Relaxed point defects in SiP (P63/mmc)

Each is one defect in a periodic cell, named by the atoms that it adds and removes. Nearby atoms may have rearranged, and its site needn't be the most stable one. Unless it was free, the lattice is the bulk crystal's, which may come from another functional.

One Si vacancy (P36Si35, charge +2), loosely relaxed in r2SCAN+rVV10:
71
Lattice="10.5383 0 0 5.2692 9.1264 0 0 0 15.442" pbc="T T T"
P 8.698 1.002 1.312
P 5.031 1.005 1.522
P 6.945 4.066 1.456
P 12.137 6.977 1.509
P 5.223 7.114 1.495
P 3.38 4.02 1.577
P 8.693 7.15 1.624
Si 6.94 1.972 2.306
Si 13.926 8.123 2.327
P 1.211 1.319 2.42
P 10.438 3.611 2.414
Si 8.703 5.048 2.442
Si 5.189 5.07 2.459
Si 10.484 8.122 2.54
Si 6.909 8.167 2.568
Si 3.391 2.066 2.71
Si 12.224 5.034 2.679
Si 10.819 2.08 4.58
Si 7.118 2.034 4.685
Si 14.097 8.156 4.71
Si 5.328 5.095 4.827
Si 8.94 5.048 4.884
Si 10.611 8.149 4.911
Si 12.397 5.128 5.029
Si 7.101 8.183 4.967
Si 3.618 2.057 5.057
P 8.99 1.113 5.527
P 7.121 4.044 5.707
P 5.288 7.144 5.768
P 8.858 7.086 5.836
P 5.457 1.05 5.882
P 10.665 3.993 5.913
P 12.407 7.215 5.889
P 1.822 1.069 5.996
P 3.647 4.122 5.974
P 3.522 2.02 9.541
P 7.031 2.023 9.542
P 10.541 2.019 9.529
P 5.28 5.064 9.549
P 12.298 5.064 9.533
P 7.029 8.097 9.547
P 14.06 8.101 9.538
P 8.78 5.062 9.552
P 10.54 8.104 9.562
Si 1.762 1.009 10.518
Si 5.282 1.014 10.532
Si 8.791 1.006 10.519
Si 7.032 4.043 10.544
Si 10.546 4.048 10.52
Si 3.519 4.052 10.523
Si 5.273 7.093 10.54
Si 8.785 7.091 10.544
Si 12.308 7.092 10.528
Si 1.755 1.008 12.885
Si 5.262 1.005 12.91
Si 8.804 1.013 12.89
Si 3.508 4.046 12.887
Si 10.541 4.044 12.886
Si 7.03 4.052 12.919
Si 5.277 7.091 12.91
Si 8.775 7.088 12.911
Si 12.291 7.083 12.902
P 3.501 2.02 13.884
P 7.04 1.999 13.883
P 10.547 2.022 13.895
P 5.259 5.056 13.89
P 8.793 5.056 13.897
P 12.289 5.052 13.884
P 7.024 8.114 13.897
P 10.535 8.099 13.882
P 14.045 8.115 13.879

One Si vacancy (P36Si35, charge -2), loosely relaxed in r2SCAN+rVV10:
71
Lattice="10.5383 0 0 5.2692 9.1264 0 0 0 15.442" pbc="T T T"
P 8.722 0.994 1.546
P 5.117 0.999 1.652
P 3.457 4.035 1.736
P 7.019 4.079 1.669
P 12.201 6.992 1.657
P 5.277 7.105 1.676
P 8.753 7.09 1.732
P 1.4 1.19 2.276
P 10.496 3.659 2.262
Si 6.988 1.959 2.489
Si 13.967 8.137 2.496
Si 5.247 5.071 2.652
Si 8.776 5.053 2.741
Si 7.005 8.126 2.749
Si 10.516 8.108 2.661
Si 3.434 2.017 2.777
Si 12.23 5.019 2.768
Si 10.777 2.179 4.274
Si 7.088 2.063 4.846
Si 14.101 8.163 4.853
Si 5.31 5.106 5.023
Si 10.573 8.142 5.035
Si 3.606 2.055 5.123
Si 8.839 5.11 5.091
Si 12.353 5.147 5.115
Si 7.083 8.155 5.099
P 9.057 1.186 5.515
P 1.719 1.145 5.912
P 10.621 3.968 5.908
P 5.421 1.04 6.028
P 7.061 4.042 5.98
P 5.266 7.153 5.985
P 12.381 7.227 6.025
P 3.588 4.113 6.084
P 8.845 7.141 6.1
P 3.505 2.013 9.416
P 7.025 2.011 9.435
P 10.517 2.008 9.411
P 5.263 5.058 9.425
P 8.773 5.055 9.417
P 12.284 5.059 9.416
P 7.014 8.1 9.417
P 10.533 8.101 9.426
P 14.042 8.109 9.434
Si 1.744 1.006 10.412
Si 5.263 1.005 10.425
Si 3.505 4.046 10.414
Si 7.021 4.046 10.426
Si 10.531 4.039 10.413
Si 5.262 7.089 10.425
Si 8.774 7.087 10.417
Si 12.289 7.087 10.426
Si 8.778 1.005 10.451
Si 1.74 1.007 12.774
Si 5.257 1.005 12.784
Si 8.773 1.003 12.816
Si 3.5 4.044 12.776
Si 7.017 4.043 12.785
Si 10.528 4.037 12.775
Si 5.257 7.09 12.784
Si 8.771 7.086 12.778
Si 12.286 7.085 12.785
P 3.492 2.015 13.776
P 7.004 2.019 13.798
P 10.534 2.019 13.804
P 12.278 5.049 13.777
P 5.254 5.056 13.775
P 8.775 5.056 13.778
P 7.015 8.105 13.776
P 10.523 8.098 13.775
P 14.037 8.089 13.799

One Si vacancy (P36Si35, charge +1, atomic moments summing to 0.5 μB), loosely relaxed in r2SCAN+rVV10:
71
Lattice="10.5383 0 0 5.2692 9.1264 0 0 0 15.442" pbc="T T T"
P 8.625 0.953 1.382
P 5.098 1.004 1.569
P 3.436 4.033 1.622
P 6.991 4.073 1.563
P 12.182 6.999 1.571
P 5.247 7.101 1.571
P 8.74 7.105 1.657
P 1.343 1.221 2.306
P 10.486 3.638 2.279
Si 6.936 1.994 2.446
Si 13.957 8.093 2.443
Si 5.223 5.066 2.54
Si 8.752 5.043 2.587
Si 6.97 8.133 2.606
Si 10.502 8.117 2.583
Si 3.424 2.044 2.699
Si 12.237 5.019 2.68
Si 10.791 2.178 4.437
Si 7.091 2.062 4.797
Si 14.098 8.172 4.798
Si 5.306 5.107 4.923
Si 8.871 5.097 4.987
Si 12.362 5.148 5.039
Si 7.082 8.192 5.001
Si 10.591 8.163 4.962
Si 3.607 2.067 5.051
P 9.019 1.165 5.514
P 1.767 1.129 5.926
P 10.631 4.022 5.909
P 7.08 4.063 5.851
P 8.837 7.137 5.926
P 5.286 7.161 5.852
P 12.386 7.22 5.94
P 5.415 1.058 5.953
P 3.595 4.123 6.006
P 3.513 2.01 9.49
P 7.032 2.012 9.504
P 10.54 2.009 9.483
P 5.275 5.056 9.509
P 8.784 5.055 9.5
P 12.296 5.054 9.495
P 7.028 8.095 9.498
P 10.535 8.093 9.506
P 14.055 8.098 9.507
Si 1.757 1.001 10.485
Si 5.271 1.002 10.488
Si 8.793 1.003 10.495
Si 3.516 4.039 10.486
Si 7.034 4.042 10.498
Si 10.543 4.036 10.485
Si 5.277 7.087 10.498
Si 8.78 7.082 10.501
Si 12.299 7.082 10.49
Si 1.749 1.006 12.851
Si 5.257 1 12.852
Si 8.787 1.004 12.857
Si 3.506 4.037 12.852
Si 7.027 4.041 12.865
Si 10.537 4.034 12.851
Si 5.269 7.085 12.866
Si 8.774 7.082 12.87
Si 12.288 7.078 12.852
P 7.016 2.005 13.841
P 12.286 5.048 13.844
P 5.261 5.051 13.845
P 10.532 8.096 13.842
P 14.041 8.095 13.842
P 3.5 2.01 13.85
P 10.538 2.013 13.866
P 8.785 5.047 13.86
P 7.018 8.107 13.862

One Si vacancy (P36Si35, charge -1, atomic moments summing to 0.5 μB), loosely relaxed in r2SCAN+rVV10:
71
Lattice="10.5383 0 0 5.2692 9.1264 0 0 0 15.442" pbc="T T T"
P 8.666 0.957 1.485
P 5.127 0.994 1.635
P 12.199 7 1.636
P 3.451 4.032 1.709
P 7.021 4.1 1.654
P 5.293 7.09 1.659
P 8.76 7.098 1.716
P 1.377 1.162 2.269
P 10.47 3.668 2.27
Si 6.964 2.01 2.526
Si 13.993 8.083 2.528
Si 5.24 5.063 2.65
Si 10.519 8.11 2.666
Si 3.425 2.022 2.753
Si 12.234 5.014 2.751
Si 8.767 5.077 2.755
Si 7.015 8.109 2.758
Si 10.808 2.193 4.324
Si 7.097 2.073 4.877
Si 14.113 8.168 4.879
Si 5.306 5.103 5.018
Si 10.574 8.146 5.038
Si 3.597 2.056 5.109
Si 8.836 5.125 5.104
Si 12.35 5.145 5.106
Si 7.089 8.151 5.108
P 9.064 1.191 5.521
P 1.729 1.141 5.929
P 10.619 3.982 5.919
P 5.416 1.049 6.015
P 7.058 4.054 5.987
P 5.273 7.146 5.987
P 12.384 7.225 6.012
P 3.581 4.11 6.069
P 8.852 7.151 6.117
P 3.505 2.012 9.418
P 7.021 2.012 9.43
P 10.522 2.01 9.409
P 5.262 5.057 9.431
P 8.77 5.055 9.425
P 12.284 5.059 9.418
P 7.014 8.097 9.424
P 10.531 8.1 9.432
P 14.042 8.104 9.429
Si 1.745 1.006 10.413
Si 5.264 1.005 10.424
Si 8.779 1.005 10.434
Si 3.503 4.044 10.416
Si 7.019 4.042 10.427
Si 10.532 4.038 10.414
Si 5.261 7.088 10.426
Si 8.774 7.087 10.423
Si 12.291 7.087 10.424
Si 1.742 1.004 12.776
Si 5.256 1.002 12.785
Si 8.781 1.006 12.794
Si 3.501 4.043 12.779
Si 7.019 4.048 12.79
Si 10.528 4.039 12.776
Si 5.264 7.087 12.788
Si 8.77 7.085 12.785
Si 12.284 7.082 12.785
P 3.493 2.013 13.779
P 7.012 2.013 13.781
P 10.534 2.017 13.796
P 12.278 5.049 13.779
P 5.254 5.054 13.78
P 8.777 5.055 13.785
P 7.015 8.105 13.784
P 10.525 8.097 13.777
P 14.039 8.096 13.781

One P vacancy (P35Si36, charge -1), relaxed in r2SCAN+rVV10:
71
Lattice="10.5383 0 0 5.2692 9.1264 0 0 0 15.442" pbc="T T T"
P 1.771 1.018 1.689
P 5.281 1.023 1.698
P 8.786 1.019 1.687
P 3.519 4.063 1.696
P 7.033 4.062 1.696
P 10.547 4.071 1.69
P 5.276 7.105 1.694
P 8.794 7.108 1.696
P 12.307 7.108 1.698
Si 3.519 2.032 2.694
Si 7.034 2.033 2.696
Si 10.545 2.034 2.672
Si 5.274 5.075 2.692
Si 8.787 5.076 2.691
Si 12.3 5.077 2.695
Si 7.031 8.117 2.689
Si 10.548 8.119 2.695
Si 14.059 8.12 2.696
Si 10.544 2.034 5.03
Si 7.03 8.117 5.05
Si 3.516 2.033 5.056
Si 7.032 2.036 5.058
Si 5.272 5.076 5.053
Si 8.786 5.077 5.052
Si 12.298 5.076 5.058
Si 10.546 8.119 5.056
Si 14.059 8.118 5.058
P 1.755 1.023 6.043
P 8.799 1.028 6.047
P 10.543 4.055 6.045
P 8.79 7.108 6.046
P 5.277 1.025 6.053
P 3.519 4.063 6.051
P 7.032 4.068 6.051
P 5.28 7.105 6.051
P 12.305 7.107 6.055
P 3.323 1.956 9.439
P 7.172 2.032 9.418
P 5.16 4.999 9.361
P 12.146 4.951 9.444
P 8.724 5.095 9.435
P 7.02 8.036 9.436
P 10.528 8.099 9.364
P 14.123 8.225 9.435
Si 5.281 1.012 10.326
Si 6.956 4.056 10.347
Si 12.306 7.105 10.333
Si 1.445 0.886 10.445
Si 9.381 1.339 10.365
Si 10.299 3.856 10.441
Si 3.407 3.993 10.377
Si 5.236 7.026 10.352
Si 8.796 7.1 10.42
Si 5.3 1.004 12.686
Si 8.929 1.094 12.69
Si 3.49 4.041 12.735
Si 7.004 4.076 12.715
Si 5.278 7.062 12.721
Si 12.306 7.125 12.692
Si 1.74 1 12.797
Si 10.523 4.051 12.792
Si 8.8 7.105 12.772
P 7.081 2.017 13.639
P 14.074 8.16 13.646
P 3.545 2.002 13.717
P 5.24 5.045 13.748
P 12.293 5.105 13.723
P 10.566 8.126 13.738
P 8.75 5.074 13.762
P 7.018 8.076 13.764
P 10.587 2.056 13.888

One interstitial Si atom (P36Si37, charge +2), relaxed in r2SCAN+rVV10:
73
Lattice="10.5383 0 0 5.2692 9.1264 0 0 0 15.442" pbc="T T T"
P 1.798 0.985 1.743
P 5.285 0.988 1.742
P 10.586 4.049 1.745
P 7.035 4.051 1.75
P 8.808 7.099 1.741
P 8.813 0.971 1.751
P 3.542 4.044 1.813
P 5.286 7.07 1.807
P 12.332 7.071 1.814
Si 7.047 2.005 2.697
Si 10.572 2.005 2.698
Si 8.809 5.059 2.694
Si 3.539 1.999 2.761
Si 5.298 5.044 2.804
Si 12.317 5.044 2.804
Si 7.051 8.091 2.76
Si 10.559 8.094 2.759
Si 14.077 8.095 2.803
Si 7.016 1.987 5.047
Si 10.598 1.986 5.048
Si 8.807 5.093 5.045
Si 3.539 2 5.123
Si 7.049 8.091 5.124
Si 10.56 8.096 5.123
Si 5.254 5.068 5.179
Si 12.359 5.071 5.18
Si 14.073 8.049 5.179
P 1.779 0.998 6.123
P 5.304 0.999 6.127
P 8.807 1.049 6.062
P 7.103 4.01 6.06
P 10.512 4.009 6.069
P 8.809 7.077 6.122
P 3.54 4.014 6.168
P 5.311 7.089 6.177
P 12.302 7.09 6.17
Si 8.805 3.03 7.748
P 3.534 2.039 9.321
P 7.031 8.09 9.31
P 10.579 8.09 9.317
P 7.101 2.045 9.418
P 10.508 2.044 9.429
P 8.804 5.002 9.429
P 5.295 5.054 9.367
P 12.308 5.053 9.364
P 14.071 8.101 9.366
Si 1.819 0.985 10.309
Si 5.253 0.981 10.309
Si 8.809 7.132 10.309
Si 8.804 0.959 10.444
Si 3.534 4.054 10.368
Si 7.013 4.065 10.444
Si 10.596 4.066 10.445
Si 5.293 7.088 10.365
Si 12.32 7.084 10.367
Si 1.776 1.008 12.686
Si 5.293 1.008 12.686
Si 3.534 4.054 12.729
Si 5.291 7.088 12.728
Si 8.804 7.085 12.687
Si 12.321 7.084 12.73
Si 8.801 0.995 12.795
Si 7.038 4.049 12.793
Si 10.564 4.049 12.795
P 3.531 2.009 13.678
P 7.024 2.004 13.744
P 10.577 2.001 13.74
P 5.273 5.069 13.748
P 8.797 5.083 13.739
P 12.327 5.065 13.749
P 7.056 8.109 13.683
P 10.549 8.107 13.678
P 14.072 8.08 13.747

One interstitial Si atom (P36Si37, charge -2), loosely relaxed in r2SCAN+rVV10:
73
Lattice="10.5383 0 0 5.2692 9.1264 0 0 0 15.442" pbc="T T T"
P 6.809 3.987 1.644
P 5.046 7.035 1.632
P 8.621 7.061 1.617
P 1.549 0.94 1.694
P 5.059 0.965 1.733
P 8.587 0.959 1.719
P 3.285 3.981 1.732
P 10.33 3.994 1.695
P 12.097 7.029 1.729
Si 8.543 5.043 2.638
Si 6.829 7.986 2.645
Si 3.279 1.948 2.726
Si 6.824 1.983 2.693
Si 10.345 1.968 2.713
Si 5.067 5.018 2.661
Si 12.065 4.996 2.725
Si 10.332 8.049 2.697
Si 13.862 8.046 2.691
Si 6.82 1.981 5.042
Si 5.089 5.031 5.008
Si 8.561 5.017 4.965
Si 6.81 8.049 4.964
Si 13.858 8.046 5.042
Si 3.283 1.954 5.091
Si 10.333 1.97 5.066
Si 12.063 4.996 5.089
Si 10.32 8.047 5.052
P 5.07 0.957 6.035
P 8.575 0.955 6.025
P 3.319 4.005 6.031
P 6.832 4.019 5.997
P 5.087 7.043 6.003
P 8.556 7.035 5.995
P 12.093 7.045 6.034
P 1.538 0.983 6.145
P 10.318 3.991 6.107
P 11.999 2.853 7.818
P 3.677 2.035 9.42
P 7.136 2.065 9.43
P 12.432 5.105 9.414
P 14.186 8.103 9.424
Si 10.787 2.112 9.518
P 5.424 5.102 9.461
P 8.944 5.114 9.467
P 7.195 8.144 9.467
P 10.699 8.146 9.488
Si 8.897 1.022 10.331
Si 3.655 4.076 10.406
Si 7.191 4.085 10.433
Si 5.423 7.143 10.431
Si 8.935 7.13 10.449
Si 1.999 1.009 10.498
Si 5.441 1.057 10.483
Si 10.7 4.18 10.501
Si 12.466 7.129 10.476
Si 8.965 1.057 12.707
Si 1.977 1.035 12.831
Si 5.463 1.034 12.817
Si 3.656 4.079 12.77
Si 7.191 4.084 12.785
Si 10.713 4.144 12.835
Si 5.424 7.143 12.785
Si 8.935 7.13 12.809
Si 12.457 7.168 12.809
P 10.714 2.066 13.739
P 5.416 5.098 13.749
P 3.712 2.074 13.827
P 7.23 2.055 13.775
P 8.918 5.106 13.818
P 12.483 5.128 13.821
P 7.174 8.128 13.816
P 10.683 8.135 13.826
P 14.221 8.185 13.777

One interstitial Si atom (P36Si37, charge +1, atomic moments summing to 0.4 μB), relaxed in r2SCAN+rVV10:
73
Lattice="10.5383 0 0 5.2692 9.1264 0 0 0 15.442" pbc="T T T"
P 5.293 0.994 1.745
P 1.796 0.989 1.751
P 8.821 0.984 1.762
P 3.552 4.036 1.767
P 7.047 4.056 1.758
P 10.594 4.057 1.752
P 5.289 7.076 1.785
P 8.811 7.095 1.75
P 12.332 7.09 1.773
Si 7.053 2.012 2.711
Si 10.577 2.019 2.718
Si 8.82 5.058 2.717
Si 3.542 2.006 2.753
Si 5.286 5.05 2.787
Si 12.35 5.065 2.775
Si 7.05 8.092 2.76
Si 10.566 8.096 2.755
Si 14.077 8.09 2.79
Si 3.544 2.004 5.112
Si 7.029 1.999 5.062
Si 10.598 2.007 5.071
Si 8.822 5.079 5.072
Si 12.385 5.081 5.132
Si 7.047 8.089 5.12
Si 10.567 8.096 5.115
Si 5.249 5.062 5.151
Si 14.069 8.05 5.158
P 1.787 0.998 6.11
P 5.308 1.003 6.109
P 8.815 1.05 6.069
P 3.542 4.017 6.145
P 7.105 4.017 6.075
P 10.532 4.019 6.1
P 8.813 7.082 6.111
P 12.308 7.087 6.149
P 5.307 7.084 6.156
Si 8.806 3.028 7.746
P 3.533 2.036 9.344
P 7.035 8.095 9.335
P 10.573 8.093 9.341
P 7.08 2.034 9.389
P 10.507 2.036 9.416
P 8.797 5.002 9.422
P 12.304 5.05 9.381
P 5.287 5.054 9.38
P 14.067 8.097 9.378
Si 1.825 0.991 10.338
Si 8.812 7.129 10.332
Si 5.227 0.972 10.358
Si 8.789 0.972 10.417
Si 3.529 4.049 10.378
Si 7.013 4.045 10.419
Si 10.583 4.054 10.429
Si 5.295 7.09 10.37
Si 12.313 7.083 10.375
Si 1.786 1.002 12.702
Si 5.261 0.989 12.715
Si 3.529 4.048 12.736
Si 5.29 7.088 12.729
Si 8.804 7.09 12.7
Si 12.312 7.083 12.734
Si 8.79 0.995 12.773
Si 7.034 4.036 12.774
Si 10.557 4.041 12.781
P 3.521 2.017 13.722
P 7.017 1.997 13.738
P 10.564 1.996 13.731
P 5.275 5.064 13.739
P 8.789 5.069 13.73
P 12.317 5.06 13.744
P 7.052 8.103 13.703
P 10.548 8.09 13.717
P 14.068 8.084 13.739

One interstitial Si atom (P36Si37, charge -1, atomic moments summing to 0.4 μB), loosely relaxed in r2SCAN+rVV10:
73
Lattice="10.5383 0 0 5.2692 9.1264 0 0 0 15.442" pbc="T T T"
P 1.547 0.986 1.72
P 5.061 0.998 1.733
P 8.569 0.989 1.707
P 3.296 4.036 1.726
P 6.807 4.027 1.667
P 10.328 4.052 1.687
P 5.06 7.085 1.682
P 8.594 7.111 1.665
P 12.095 7.072 1.736
Si 3.291 2.004 2.716
Si 6.82 2.015 2.704
Si 10.318 2.021 2.681
Si 12.071 5.038 2.724
Si 5.069 5.058 2.685
Si 8.545 5.078 2.651
Si 6.822 8.061 2.704
Si 10.331 8.09 2.713
Si 13.856 8.088 2.708
Si 10.276 2.042 5.027
Si 5.084 5.07 5.035
Si 8.544 5.066 4.983
Si 6.815 8.065 5.044
Si 3.31 2.023 5.076
Si 6.811 2.013 5.06
Si 12.063 5.041 5.086
Si 10.322 8.09 5.068
Si 13.852 8.09 5.061
P 8.569 1 6.047
P 6.827 4.052 6.022
P 8.573 7.07 6.046
P 5.06 0.998 6.06
P 1.515 1.074 6.083
P 10.291 4.042 6.071
P 3.315 4.054 6.052
P 5.071 7.079 6.051
P 12.091 7.084 6.053
P 11.992 2.67 7.762
P 3.706 1.975 9.431
P 7.141 2.036 9.413
P 5.429 5.063 9.443
P 8.95 5.079 9.444
P 12.45 5.065 9.429
P 14.189 8.065 9.399
Si 10.795 2.036 9.521
P 7.199 8.104 9.45
P 10.696 8.121 9.464
Si 8.89 0.981 10.319
Si 3.675 4.021 10.403
Si 7.199 4.056 10.419
Si 5.425 7.105 10.415
Si 8.939 7.094 10.435
Si 12.457 7.089 10.431
Si 2.021 0.955 10.511
Si 5.464 1.02 10.487
Si 10.7 4.125 10.472
Si 8.962 1.024 12.699
Si 1.981 0.988 12.84
Si 5.473 1.004 12.821
Si 3.666 4.037 12.768
Si 7.194 4.061 12.774
Si 10.709 4.089 12.813
Si 5.427 7.109 12.772
Si 8.94 7.102 12.797
Si 12.456 7.106 12.782
P 10.711 2.021 13.733
P 5.418 5.069 13.745
P 14.21 8.142 13.747
P 3.716 2.035 13.825
P 7.238 2.033 13.767
P 8.93 5.075 13.798
P 12.477 5.078 13.797
P 7.178 8.083 13.818
P 10.7 8.095 13.807

One interstitial P atom (P37Si36, charge +1), loosely relaxed in r2SCAN+rVV10:
73
Lattice="10.5383 0 0 5.2692 9.1264 0 0 0 15.442" pbc="T T T"
P 10.488 0.084 0.007
P 5.428 1.118 1.626
P 1.982 1.168 1.63
P 3.671 4.171 1.626
P 7.2 4.182 1.59
P 10.711 4.181 1.642
P 8.955 7.221 1.642
P 12.476 7.225 1.646
P 9.057 1.088 1.691
P 5.449 7.306 1.686
Si 7.17 2.145 2.564
Si 5.426 5.173 2.579
Si 8.941 5.185 2.628
Si 12.466 5.192 2.64
Si 10.711 8.226 2.642
Si 3.749 2.18 2.693
Si 10.789 2.176 2.669
Si 14.195 8.203 2.713
Si 7.246 8.283 2.66
Si 7.208 2.129 4.947
Si 3.729 2.175 5.036
Si 10.738 2.152 5.024
Si 5.428 5.207 4.958
Si 8.943 5.189 4.983
Si 12.459 5.193 5.002
Si 10.706 8.226 5.002
Si 7.208 8.259 5.017
Si 14.22 8.233 5.061
P 7.177 4.164 5.933
P 5.481 1.125 5.998
P 1.96 1.155 6.022
P 8.961 1.158 5.991
P 3.692 4.215 6.006
P 10.7 4.189 5.995
P 5.461 7.217 5.993
P 8.952 7.213 5.994
P 12.453 7.214 6.014
P 3.358 1.907 9.433
P 6.855 1.911 9.441
P 12.118 4.901 9.442
P 10.337 7.995 9.438
P 13.856 7.96 9.421
P 10.352 1.901 9.45
P 5.112 4.939 9.455
P 8.637 4.951 9.508
P 6.852 7.962 9.451
Si 1.592 0.886 10.386
Si 5.107 0.892 10.44
Si 8.597 0.861 10.412
Si 3.354 3.928 10.443
Si 12.085 6.944 10.406
Si 5.078 6.974 10.432
Si 6.868 3.931 10.459
Si 10.383 3.908 10.49
Si 8.61 6.989 10.487
Si 1.628 0.897 12.735
Si 12.063 6.939 12.749
Si 8.546 0.835 12.767
Si 5.098 0.894 12.801
Si 3.348 3.931 12.804
Si 6.869 3.939 12.814
Si 5.038 6.96 12.792
Si 10.385 3.956 12.875
Si 8.632 6.981 12.863
P 10.355 1.798 13.739
P 3.335 1.899 13.798
P 6.853 1.902 13.8
P 5.1 4.945 13.802
P 12.144 4.952 13.822
P 6.777 8.028 13.775
P 10.379 7.998 13.811
P 13.823 7.96 13.81
P 8.608 4.946 13.85

One interstitial P atom (P37Si36, charge +3), relaxed in r2SCAN+rVV10:
73
Lattice="10.5383 0 0 5.2692 9.1264 0 0 0 15.442" pbc="T T T"
P 10.53 0.016 0.001
P 5.281 0.999 1.544
P 3.507 4.077 1.541
P 7.056 4.077 1.534
P 10.551 4.058 1.589
P 8.789 7.11 1.589
P 12.313 7.11 1.581
P 1.704 0.985 1.667
P 8.864 0.98 1.675
P 5.281 7.188 1.675
Si 3.566 2.06 2.523
Si 6.997 2.056 2.518
Si 5.278 5.035 2.521
Si 8.793 5.077 2.592
Si 12.301 5.081 2.59
Si 10.55 8.112 2.591
Si 10.552 2.089 2.694
Si 7.083 8.094 2.69
Si 14.014 8.089 2.692
Si 3.503 2.026 4.911
Si 7.053 2.024 4.909
Si 5.276 5.097 4.911
Si 10.546 2.043 5.043
Si 8.793 5.079 4.958
Si 12.291 5.082 4.955
Si 7.041 8.116 5.042
Si 10.545 8.104 4.959
Si 14.054 8.115 5.042
P 5.281 1.033 5.877
P 3.533 4.062 5.882
P 7.02 4.056 5.891
P 1.784 1.033 5.989
P 8.775 1.034 5.988
P 10.546 4.086 5.986
P 5.281 7.084 5.987
P 8.807 7.094 5.987
P 12.29 7.096 5.984
P 3.52 2.026 9.46
P 7.003 2.029 9.456
P 10.531 2.038 9.453
P 5.264 5.038 9.459
P 7.036 8.087 9.458
P 14.027 8.089 9.455
P 8.791 5.065 9.552
P 12.279 5.06 9.563
P 10.531 8.089 9.564
Si 1.756 1.007 10.401
Si 8.771 1.008 10.398
Si 5.264 7.08 10.405
Si 5.266 1.018 10.484
Si 3.52 4.04 10.489
Si 7.017 4.044 10.485
Si 10.535 4.024 10.532
Si 8.76 7.098 10.533
Si 12.307 7.097 10.532
Si 8.724 1.028 12.748
Si 1.798 1.028 12.752
Si 5.261 7.035 12.755
Si 5.261 1.01 12.852
Si 3.511 4.041 12.854
Si 7.018 4.046 12.851
Si 10.533 4.088 12.923
Si 8.813 7.069 12.922
Si 12.244 7.064 12.92
P 10.528 1.93 13.765
P 6.95 8.141 13.772
P 14.105 8.139 13.776
P 3.498 2.012 13.862
P 7.02 2.013 13.854
P 8.755 5.047 13.908
P 12.305 5.046 13.901
P 5.26 5.064 13.854
P 10.528 8.123 13.899

One interstitial P atom (P37Si36, charge -1), relaxed in r2SCAN+rVV10:
73
Lattice="10.5383 0 0 5.2692 9.1264 0 0 0 15.442" pbc="T T T"
P 0 0.002 0.002
P 1.696 0.773 1.652
P 5.261 0.794 1.656
P 8.83 0.77 1.668
P 3.508 3.844 1.682
P 7.005 3.847 1.678
P 10.531 3.859 1.675
P 5.26 6.852 1.651
P 8.774 6.898 1.682
P 12.291 6.897 1.684
Si 3.557 1.826 2.672
Si 6.97 1.814 2.658
Si 10.534 1.837 2.671
Si 5.244 4.818 2.726
Si 8.757 4.859 2.66
Si 12.295 4.86 2.666
Si 6.997 7.871 2.661
Si 10.53 7.908 2.669
Si 14.06 7.859 2.674
Si 3.53 1.832 5.017
Si 6.997 1.826 5.003
Si 10.535 1.82 5.03
Si 8.765 4.864 5.016
Si 12.293 4.864 5.022
Si 7 7.892 5.014
Si 10.529 7.912 5.018
Si 14.065 7.889 5.024
Si 5.259 4.819 5.061
P 1.759 0.802 6
P 5.269 0.803 6.03
P 8.774 0.807 5.995
P 7.042 3.835 6.041
P 10.53 3.861 6.007
P 5.269 6.873 6.04
P 8.772 6.898 5.999
P 12.291 6.9 6.003
P 3.485 3.843 6.057
P 3.519 2.222 9.44
P 7.038 2.224 9.444
P 10.542 2.25 9.404
P 5.28 5.262 9.436
P 8.769 5.288 9.401
P 12.326 5.28 9.385
P 7.037 8.317 9.448
P 10.542 8.319 9.413
P 14.053 8.321 9.443
Si 1.745 1.234 10.419
Si 5.28 1.21 10.425
Si 8.81 1.231 10.429
Si 3.517 4.259 10.421
Si 7.045 4.259 10.427
Si 10.552 4.304 10.381
Si 5.276 7.303 10.414
Si 8.813 7.297 10.44
Si 12.281 7.29 10.426
Si 10.566 4.304 12.716
Si 5.28 1.214 12.774
Si 1.751 1.264 12.77
Si 8.814 1.252 12.782
Si 3.517 4.262 12.777
Si 7.053 4.264 12.783
Si 5.277 7.286 12.773
Si 8.839 7.308 12.785
Si 12.254 7.297 12.772
P 3.52 2.226 13.759
P 7.036 2.225 13.761
P 10.551 2.27 13.794
P 5.279 5.264 13.769
P 8.806 5.275 13.765
P 12.303 5.278 13.76
P 10.55 8.328 13.787
P 6.982 8.352 13.775
P 14.113 8.35 13.791

One interstitial P atom (P37Si36, charge -3), relaxed in r2SCAN+rVV10:
73
Lattice="10.5383 0 0 5.2692 9.1264 0 0 0 15.442" pbc="T T T"
P 0.004 0.006 0
P 1.691 0.972 1.585
P 8.79 1.001 1.602
P 5.261 7.095 1.63
P 3.515 4.033 1.746
P 6.988 4.032 1.738
P 10.537 4.06 1.711
P 8.787 7.097 1.706
P 12.291 7.093 1.724
P 5.271 1.022 1.751
Si 10.515 2.006 2.641
Si 7.005 8.101 2.645
Si 3.517 2.014 2.748
Si 8.75 5.053 2.683
Si 12.303 5.056 2.705
Si 10.532 8.12 2.706
Si 14.057 8.117 2.657
Si 7.015 2.01 2.763
Si 5.241 5.046 2.758
Si 10.517 2.004 5.002
Si 8.76 5.052 5.031
Si 7.002 8.104 5.002
Si 14.055 8.112 5.017
Si 3.529 2.037 5.085
Si 6.972 2.031 5.089
Si 5.247 5.015 5.088
Si 12.299 5.057 5.058
Si 10.527 8.117 5.058
P 1.739 1.002 6.02
P 8.775 1.006 6.034
P 10.528 4.04 6.005
P 5.261 7.09 6.027
P 8.762 7.093 6.005
P 12.301 7.102 6.017
P 5.246 0.985 6.122
P 3.476 4.05 6.124
P 7.041 4.06 6.091
P 12.335 5.075 9.317
P 10.565 8.137 9.324
P 3.51 2.023 9.427
P 7.049 2.031 9.439
P 10.549 2.037 9.415
P 5.281 5.085 9.437
P 8.768 5.065 9.351
P 7.035 8.12 9.411
P 14.072 8.124 9.424
Si 1.755 1.015 10.426
Si 5.283 1.006 10.387
Si 8.81 1.022 10.442
Si 3.511 4.067 10.385
Si 7.05 4.072 10.412
Si 10.564 4.112 10.355
Si 5.293 7.12 10.44
Si 8.837 7.093 10.354
Si 12.283 7.088 10.358
Si 5.277 1.003 12.738
Si 3.507 4.067 12.738
Si 10.569 4.068 12.684
Si 8.8 7.107 12.682
Si 12.291 7.106 12.696
Si 1.753 1.007 12.787
Si 8.806 1.022 12.799
Si 7.06 4.069 12.759
Si 5.296 7.116 12.801
P 3.519 2.03 13.72
P 7.023 2.026 13.736
P 5.273 5.063 13.732
P 8.824 5.086 13.706
P 12.294 5.086 13.695
P 10.539 8.101 13.694
P 10.55 2.014 13.829
P 7.027 8.117 13.832
P 14.113 8.146 13.85
